Relaxed structures: C2/c ZnSiO3(110) on P21/m V2O5(001)

2 cells of ZnSiO3(110) on 3 of V2O5(001), with [1-12] along [1-10]; the film is strained by +0.8% and −2.8% in the plane and +0.8% along its normal. The learned potential PET-MAD placed the film on the substrate, for up to three pairs of terminations. DFT then relaxed up to 6 Å on each side of the interface, with the rest of the substrate held and the rest of the film rigid, and the same atoms of each slab alone.

The strained slab of C2/c ZnSiO3(110) alone (72 O, 24 Si and 24 Zn atoms), relaxed in r2SCAN+rVV10:
120
Lattice="3.549 6.2482 0 -7.0981 6.2482 0 0 0 33.6" pbc="T T F"
O -1.117 2.093 7.264
O -2.892 8.341 7.264
O -2.806 5.528 7.715
O 2.517 5.528 7.715
Zn -1.825 3.746 7.873
Zn -3.599 9.994 7.873
Si -2.777 7.088 8.225
Si 2.546 7.088 8.225
O -3.469 3.107 8.731
O -5.243 9.355 8.731
Zn -4.257 4.862 8.944
Zn 1.066 4.862 8.944
O 0.286 0.961 9.239
O -4.163 7.002 9.235
O 1.161 7.002 9.235
O -1.488 7.209 9.239
O -0.681 4.205 9.483
O -2.455 10.453 9.483
Si -5.442 8.014 9.577
Si -0.119 8.014 9.577
Si -1.095 4.503 11.013
O -2.619 5.137 11.024
O 2.704 5.137 11.024
Si -2.87 10.752 11.013
O -5.548 8.352 11.157
O -0.224 8.352 11.157
O -5.256 5.548 11.523
O 0.068 5.548 11.523
Zn -0.044 1.567 12.025
Zn -1.818 7.815 12.025
O -1.085 3.296 12.099
O -2.86 9.544 12.099
Si -3.755 5.5 12.165
Si 1.568 5.5 12.165
O -3.38 6.955 12.725
O 1.944 6.955 12.725
Zn -2.731 2.413 12.883
Zn -4.506 8.661 12.883
O -3.72 4.336 13.296
O 1.604 4.336 13.296
O 0.914 1.772 13.822
O -0.861 8.021 13.822
Zn -0.075 3.695 14.234
Zn -1.849 9.943 14.234
O -1.176 5.412 14.426
O -2.95 11.66 14.426
O -1.755 2.815 14.912
O -3.53 9.063 14.912
Si -6.189 6.885 14.987
Si -0.866 6.885 14.987
Zn -2.761 4.545 15.08
Zn 2.562 4.545 15.08
O -4.726 6.882 15.708
O 0.598 6.882 15.708
O -4.313 3.911 16.018
O 1.011 3.911 16.018
O -0.284 0.989 16.054
Si -1.758 1.691 16.085
O -2.058 7.237 16.054
Si -3.533 7.94 16.085
Si -4.616 4.445 17.51
Si 0.708 4.445 17.51
O -0.767 5.147 17.541
O -2.541 11.396 17.541
O -2.061 2.226 17.578
O -3.835 8.474 17.578
O -3.423 5.503 17.888
O 1.901 5.503 17.888
Zn -5.387 7.84 18.515
Zn -0.063 7.84 18.515
Si -1.959 5.499 18.608
Si -3.734 11.748 18.608
O 0.705 3.321 18.683
O -1.07 9.57 18.683
O 0.126 0.725 19.169
O -1.648 6.973 19.169
Zn -0.975 2.442 19.361
Zn -2.75 8.69 19.361
O -1.964 4.364 19.773
O -3.738 10.612 19.773
O -4.428 8.049 20.3
O 0.895 8.049 20.3
Zn -3.642 3.723 20.712
Zn 1.681 3.723 20.712
O -4.743 5.44 20.904
O 0.58 5.44 20.904
Si -4.378 6.9 21.444
Si 0.945 6.9 21.444
O 0.041 2.85 21.49
O -1.733 9.098 21.49
Zn -0.998 4.582 21.574
Zn -2.772 10.83 21.574
O -2.877 6.856 22.079
O 2.446 6.856 22.079
O -2.588 4.037 22.441
O -4.362 10.285 22.441
Si 0.058 1.652 22.585
O -5.513 7.276 22.581
O -0.19 7.276 22.581
Si -1.716 7.901 22.585
Si -2.697 4.381 24.02
Si -4.472 10.629 24.02
O -0.359 1.954 24.112
O -2.133 8.202 24.112
O -1.329 5.192 24.356
O -3.976 5.394 24.358
O 1.348 5.394 24.358
O -3.104 11.44 24.356
Zn -3.871 7.539 24.666
Zn 1.452 7.539 24.666
O -2.893 3.044 24.874
O -4.667 9.292 24.874
Si -5.359 5.313 25.365
Si -0.036 5.313 25.365
Zn 0.775 2.41 25.718
Zn -0.999 8.658 25.718
O -5.324 6.871 25.878
O 0 6.871 25.878
O 0.074 4.066 26.331
O -1.701 10.314 26.331
